Relaxed structures: amorphous Si55Al28Y17 oxide

A learned potential made each cell by melting and quenching, and DFT then relaxed it at 0 K.

A cell of the glass, with its volume free (Al10O64Si20Y6), relaxed in r2SCAN+rVV10:
100
Lattice="10.9861 0 0 0 10.9861 0 0 0 10.9861" pbc="T T T"
Y 5.287 7.704 0.047
O 0.363 7.501 0.136
O 8.497 0.113 0.523
O 9.705 2.11 0.569
Y 0.262 3.63 0.695
Si 1.805 7.663 0.879
O 1.601 0.64 0.992
Al 7.689 9.632 0.992
O 7.146 2.287 1.414
O 4.73 3.796 1.435
O 2.102 4.212 1.446
Si 8.506 1.482 1.515
O 8.191 7.99 1.487
O 2.094 9.17 1.518
O 9.896 5.104 1.563
O 4.035 0.035 1.904
O 7.363 5.011 2.049
O 4.783 7.639 2.023
O 6.4 10.083 1.997
Si 2.455 10.65 1.984
Al 6.302 3.616 2.149
O 1.874 6.72 2.16
Si 3.38 3.769 2.253
Si 8.794 5.108 2.786
Si 5.295 10.78 2.924
O 8.915 1.062 2.973
O 3.055 2.365 3.011
O 0.344 2.237 3.206
Si 8.193 7.875 3.163
O 1.975 0.071 3.521
Si 5.106 8.054 3.508
Al 2.582 6.407 3.644
O 8.953 6.525 3.558
O 9.034 9.13 3.638
Si 1.772 1.716 3.743
O 3.55 4.839 3.668
O 5.83 3.528 3.843
O 6.683 7.848 3.796
O 5.853 0.968 3.851
O 9.042 4.025 3.962
O 4.695 9.606 3.952
Al 9.856 1.806 4.224
O 3.875 7.369 4.353
Si 4.88 4.412 4.737
O 1.412 7.026 4.839
O 5.78 5.707 5.147
Al 9.006 10.041 5.086
O 10.183 0.37 5.246
Si 6.755 1.073 5.255
O 1.886 2.145 5.317
O 8.013 2.151 5.28
O 7.418 10.613 5.414
O 10.422 2.911 5.669
Al 8.799 3.662 5.701
Y 2.888 8.872 5.707
Si 0.948 3.182 6.139
O 4.275 3.805 6.081
O 1.374 4.734 6.072
Si 1.129 6.346 6.296
O 7.841 6.959 6.333
Si 6.302 6.592 6.379
O 5.311 7.929 6.427
O 5.777 1.463 6.463
O 9.649 9.186 6.532
O 1.726 10.423 6.947
O 10.692 6.59 6.95
O 2.323 7.129 7.141
Al 9.277 7.562 7.088
O 4.272 10.093 7.159
Y 10.644 0.005 7.349
Al 4.903 2.685 7.261
O 8.781 4.313 7.298
O 0.983 2.623 7.68
Si 5.345 8.99 7.674
O 5.912 5.839 7.77
Al 3.035 0.075 7.934
O 6.85 9.468 7.878
O 3.416 1.866 7.995
O 5.666 3.419 8.636
Si 2.272 2.9 8.666
O 2.714 4.393 8.747
O 8.847 7.881 8.842
Si 9.015 3.927 8.867
Y 3.424 6.367 8.895
O 9.049 2.312 8.991
O 4.724 8.272 8.959
Si 7.974 9.279 9.012
O 8.904 10.59 8.958
Si 6.186 4.858 9.081
O 7.748 4.789 9.59
O 2.677 10.838 9.618
O 0.106 0.432 9.718
O 10.234 4.631 9.751
Al 9.405 0.961 10.086
O 1.786 2.336 10.12
O 5.328 5.717 10.16
Si 1.557 0.702 10.372
O 7.131 9.059 10.403
Y 9.521 6.538 10.811
O 2.997 7.352 10.781

A cell of the glass, with its volume free (Al10O64Si20Y6), relaxed in r2SCAN+rVV10:
100
Lattice="11.0808 0 0 0 11.0808 0 0 0 11.0808" pbc="T T T"
Al 7.312 1.411 0.104
O 10.664 7.59 0.214
Si 2.181 10.091 0.354
O 2.594 8.566 0.517
Si 10.418 0.402 0.763
Si 5.529 5.796 0.848
O 0.599 10.323 0.773
O 5.826 0.524 0.859
O 4.208 6.682 1.074
O 5.355 4.271 1.309
Al 10.234 6.165 1.381
Al 10.358 8.899 1.442
O 9.332 10.361 1.356
O 3.237 10.756 1.433
O 8.175 1.861 1.539
O 9.748 4.528 1.498
O 6.826 6.423 1.619
O 10.808 1.607 1.74
Al 9.562 2.872 2.066
O 9.154 7.553 2.052
Y 4.454 8.64 2.07
Al 4.436 0.876 2.283
O 6.794 8.915 2.313
O 0.524 6.61 2.382
Si 7.583 7.541 2.497
O 5.456 2.197 2.834
Y 7.407 11.075 2.826
Si 5.184 3.783 2.902
O 0.14 9.278 2.937
O 2.851 1.49 3.114
O 5.132 10.659 3.334
O 3.694 4.096 3.473
O 0.898 3.788 3.637
Y 1.869 10.685 3.633
O 2.859 8.752 3.672
Al 2.416 3.029 3.788
O 6.182 4.643 3.807
O 9.578 2.845 3.922
O 4.63 7.027 3.934
Si 0.433 6.665 3.956
O 7.6 7.043 4.074
O 8.879 9.942 4.246
Si 10.372 9.411 4.315
O 10.32 5.56 4.365
Si 10.638 3.925 4.493
Al 6.063 6.138 4.637
Si 3.221 7.501 4.644
O 1.861 6.568 4.68
O 10.485 7.796 4.742
O 7.33 0.792 4.87
O 0.117 10.552 5.11
Al 8.96 6.59 5.229
O 3.102 10.954 5.421
Y 5.496 11.039 5.509
O 8.237 5.019 5.567
O 1.876 2.34 5.689
Y 9.318 0.801 5.753
O 4.353 2.026 5.955
O 10.907 3.868 6.09
Si 2.937 1.209 6.24
O 3.514 7.802 6.207
O 5.894 6.665 6.289
O 6.077 4.001 6.595
O 5.653 9.313 6.709
O 8.843 7.382 6.76
Si 0.672 2.757 6.907
Si 7.649 4.335 6.858
Si 5.01 7.867 6.888
O 10.907 1.458 7.102
Si 5.135 2.853 7.146
O 8.315 2.861 7.201
O 6.081 1.603 7.634
O 2.791 0.905 7.786
O 8.451 0.43 7.928
O 1.466 3.41 8.136
O 4.082 3.493 8.148
O 7.829 5.285 8.149
Si 7.603 1.803 8.244
Si 8.474 6.779 8.191
O 4.739 7.553 8.53
O 7.397 7.759 8.965
Si 2.761 3.535 9.135
O 9.799 6.64 9.104
O 1.184 7.691 9.207
Si 3.22 0.712 9.336
O 9.989 9.254 9.341
Al 9.082 10.712 9.413
O 4.69 0.119 9.47
Si 5.972 7.533 9.65
Si 10.744 7.857 9.627
O 7.447 2.356 9.736
O 2.941 2.164 10.025
O 2.697 4.865 9.975
O 2.208 10.711 9.962
Y 2.943 6.952 10.12
O 5.831 6.062 10.33
O 7.526 10.851 10.301
O 10.007 0.789 10.355
Al 5.83 10.467 10.519
O 5.579 8.735 10.696

A cell of the glass, with its volume free (Al10O64Si20Y6), relaxed in r2SCAN+rVV10:
100
Lattice="10.9733 0 0 0 10.9733 0 0 0 10.9733" pbc="T T T"
O 3.133 2.787 0.318
O 10.005 1.306 0.404
O 9.294 5.117 0.422
Al 5.741 5.78 0.522
O 6.333 1.718 0.774
O 1.959 0.602 0.866
Y 9.07 7.437 0.919
O 3.656 8.842 0.939
Si 5.349 0.472 0.99
Si 7.041 3.108 0.957
O 2.478 5.224 1.195
O 0.244 7.102 1.224
Y 1.264 9.126 1.255
O 6.091 10.106 1.394
Si 2.869 1.712 1.582
O 6.258 4.382 1.565
Al 0.928 5.626 1.84
Al 9.286 1.241 1.944
O 8.404 2.903 1.867
O 0.055 4.03 1.939
O 5.116 6.74 1.859
O 4.266 1.06 2.082
Al 9.301 4.459 2.177
Si 4.278 8.088 2.264
O 8.352 10.93 2.398
O 8.565 5.952 2.698
O 8.194 8.339 2.812
O 2.328 2.58 2.897
O 2.865 7.666 2.947
Al 7.116 9.784 2.852
O 0.509 9.837 3.04
O 10.681 1.397 3.169
Al 0.297 3.053 3.399
O 5.237 8.823 3.364
O 0.906 5.832 3.573
Y 5.655 5.427 3.78
Si 8.307 7.095 3.922
O 9.652 3.835 3.992
O 3.407 4.876 4.013
Al 2.427 6.469 4.119
Si 0.105 10.97 4.065
Si 2.746 3.42 4.31
O 6.961 3.955 4.413
O 8.19 1.695 4.521
O 6.836 6.947 4.55
O 7.06 10.226 4.592
O 1.218 3.497 4.841
Si 8.318 3.266 4.852
O 1.357 0.455 5.028
O 9.469 6.951 5
O 9.781 10.622 4.966
Si 8.25 0.19 5.109
Al 4.901 8.798 5.143
O 3.406 9.735 5.065
O 3.759 2.661 5.302
O 4.229 7.047 5.404
Y 10.839 5.402 5.593
O 1.8 6.681 5.773
Si 2.461 10.635 5.944
O 8.722 3.544 6.387
Si 3.185 6.703 6.633
O 8.101 0.47 6.747
O 5.462 9.232 6.717
Si 3.992 2.17 6.841
O 3.357 0.662 6.939
O 1.588 9.829 7.061
O 3.412 5.257 7.33
O 5.487 2.375 7.356
O 0.804 4.624 7.393
O 6.899 7.37 7.848
O 3.081 7.785 7.815
O 2.911 2.846 7.925
Y 7.5 2.811 7.939
Si 2.209 4.37 8.045
Si 6.112 8.752 8.082
Si 8.437 10.701 8.153
Si 1.978 8.858 8.273
O 9.737 9.769 8.255
O 7.141 9.93 8.657
O 8.34 5.045 8.751
O 0.673 8.093 8.816
O 0.483 1.099 9.146
O 8.718 1.087 9.055
Al 7.738 6.659 9.127
O 5.155 8.549 9.366
Si 10.259 8.719 9.387
O 9.977 3.224 9.543
O 2.586 9.737 9.531
Y 2.496 1.098 9.594
O 9.195 7.523 9.579
O 2.117 4.532 9.654
Si 10.127 1.615 9.839
Si 8.921 4.311 10.073
O 7.536 3.418 10.391
Al 4.171 9.468 10.357
O 4.558 4.978 10.524
O 4.534 0.218 10.554
O 7.072 6.595 10.757
Si 3.104 4.448 10.933
O 10.439 9.297 10.882

A cell of the glass, with its volume free (Al10O64Si20Y6), relaxed in r2SCAN+rVV10:
100
Lattice="10.939 0 0 0 10.939 0 0 0 10.939" pbc="T T T"
O 10.223 10.612 0.008
Si 9.109 0.887 0.232
Si 1.877 4.666 0.24
O 5.417 10.853 0.217
Y 3.048 7.862 0.313
O 5.169 2.942 0.546
O 1.346 6.102 0.829
O 9.699 4.926 1.127
O 7.131 5.942 1.123
O 10.228 8.034 1.134
O 6.242 8.483 1.106
O 1.08 1.456 1.535
O 2.481 3.775 1.505
Al 10.706 6.417 1.48
Si 5.503 9.873 1.496
O 4.44 6.675 1.666
Si 6.05 6.968 1.685
O 8.824 1.108 1.792
O 3.926 9.575 1.903
Si 2.254 2.33 2.2
Al 5.258 2.702 2.247
O 3.663 1.496 2.504
O 6.227 10.655 2.677
Al 9.343 4.606 2.861
O 6.813 2.415 2.963
Al 7.56 0.738 3.09
O 10.695 5.791 3.167
Al 3.378 10.694 3.178
Y 10.537 1.124 3.274
O 6.256 7.022 3.341
O 4.643 3.918 3.379
O 8.992 10.386 3.486
O 9.46 3.063 3.63
O 1.88 7.238 3.603
O 1.637 10.555 3.617
O 1.554 2.503 3.703
Y 3.886 6.373 3.769
O 8.031 5.184 3.902
O 8.699 7.815 4.187
Si 0.921 6.169 4.296
Si 7.519 6.693 4.341
O 2.025 4.887 4.46
Al 7.833 3.13 4.679
Si 9.177 9.291 4.663
O 4.155 10.253 4.651
O 7.81 1.264 4.821
Si 2.024 3.362 5.01
Si 4.831 3.718 5
O 10.76 9.317 5.034
Si 1.281 9.988 5.128
O 3.482 2.912 5.515
O 4.685 5.234 5.464
O 4.432 7.685 5.515
O 6.195 3.129 5.57
O 0.214 6.171 5.702
O 10.021 1.089 5.83
O 6.976 6.769 5.823
O 2.239 8.94 5.839
Si 3.86 9.173 5.808
O 1.445 0.425 6.039
O 8.402 9.901 5.978
O 0.867 3.062 6.134
Si 8.439 0.596 6.179
O 8.636 3.701 6.277
Si 0.42 1.499 6.664
Al 5.151 6.407 6.704
Y 10.235 4.842 7.003
O 4.311 9.707 7.259
O 9.201 6.869 7.439
O 7.868 1.193 7.509
Al 7.413 6.792 7.6
O 6.481 5.296 7.692
O 5.922 7.74 7.771
Y 6.966 3.19 7.861
O 3.838 6.021 7.853
O 0.296 1.618 8.216
Si 5.113 8.954 8.456
O 4.64 3.675 8.935
O 6.337 9.928 8.873
Si 9.524 6.959 9.05
Si 4.294 5.276 9.176
O 5.707 1.574 9.261
O 10.268 5.521 9.324
O 7.954 6.911 9.51
O 10.281 8.303 9.506
O 4.157 8.571 9.669
O 8.058 4.121 9.821
Si 6.348 0.21 9.872
Si 4.562 2.477 10.068
O 5.439 5.885 10.103
Y 1.044 1.383 10.205
O 3.111 1.834 10.174
O 2.992 5.268 10.196
Al 7.116 5.551 10.341
O 7.83 0.466 10.36
O 0.754 3.742 10.483
Al 9.79 4.038 10.466
O 9.817 2.21 10.601
Si 10.77 9.031 10.908
O 1.412 9.238 10.917

A cell of the glass, with its volume free (Al10O62Si19Y6), relaxed in r2SCAN+rVV10:
97
Lattice="10.9601 0 0 0 10.9601 0 0 0 10.9601" pbc="T T T"
Si 1.86 4.144 0.049
O 8.528 2.783 0.149
Si 9.433 10.216 0.147
O 4.211 9.713 0.259
O 9.274 5.918 0.434
O 2.7 0.879 0.54
Si 10.861 6.368 0.492
O 8.025 10.921 0.462
O 5.86 1.982 0.69
Al 8.339 4.461 0.726
O 0.616 4.919 0.772
Al 7.535 1.533 0.944
O 3.063 3.786 1.025
Si 3.173 10.425 1.288
O 6.668 7.827 1.395
O 1.932 9.397 1.458
O 10.326 9.959 1.474
O 0.169 7.407 1.74
Y 4.065 2.253 2.086
Si 0.502 8.96 2.077
O 8.134 4.219 2.434
O 3.837 0.082 2.585
O 8.159 1.387 2.619
Si 7.064 8.152 2.878
O 7.708 9.659 3.052
O 10.623 2.781 3.247
Al 8.93 2.916 3.274
O 8.107 7.016 3.41
Si 7.571 0.183 3.562
O 5.05 3.638 3.574
O 0.503 9.184 3.687
O 6.064 0.649 3.892
O 2.298 3.141 3.945
O 1.197 0.751 3.995
Y 6.753 4.91 4.048
O 5.822 8.07 3.99
Si 0.904 2.343 4.179
O 7.866 3.08 4.678
Al 3.819 3.382 4.818
Si 0.972 10.308 4.777
O 8.417 0.381 4.981
Al 8.932 7.056 4.96
O 10.367 6.174 5.239
Si 5.198 0.654 5.284
O 4.015 1.694 5.306
Si 5.225 8.394 5.454
O 3.895 7.46 5.621
O 8.813 8.7 5.577
O 0.348 2.559 5.7
O 2.148 9.789 5.716
O 4.981 10.022 5.709
O 7.676 6.042 5.773
O 10.687 10.587 5.825
Al 7.796 1.895 5.935
O 4.276 4.759 5.852
O 1.866 5.683 5.893
Si 9.165 10.173 6.055
Si 3.386 6.028 6.275
O 6.288 1.145 6.431
Si 0.354 5.903 6.501
O 6.23 8.111 6.71
O 8.853 2.719 7.048
Si 10.516 2.96 7.022
O 10.836 4.526 7.314
Al 7.408 6.871 7.28
O 8.494 10.719 7.422
O 0.464 7.189 7.476
Y 2.134 8.857 7.575
O 3.395 6.478 7.849
Y 6.252 10.119 7.924
O 10.772 1.831 8.157
O 8.714 7.482 8.243
O 0.183 9.512 8.356
O 6.69 5.94 8.539
O 4.047 9.418 8.537
Al 0.275 0.235 8.783
Al 10.315 7.985 8.826
O 1.964 0.37 9.018
Y 8.581 1.706 9.097
O 6.616 3.239 9.084
O 6.633 0.729 9.273
O 3.955 1.987 9.446
Si 3.524 5.959 9.401
Si 6.235 4.747 9.49
O 4.641 4.825 9.575
O 6.142 8.715 9.659
O 2.192 5.224 9.823
Al 5.591 1.978 9.87
Si 2.529 1.522 9.992
Si 4.548 8.783 9.959
O 10.127 0.37 10.126
O 0.233 7.103 10.079
O 1.471 2.756 10.207
O 3.872 7.316 10.212
O 9.249 8.837 10.301
Y 7.628 7.346 10.467
O 6.894 5.117 10.928
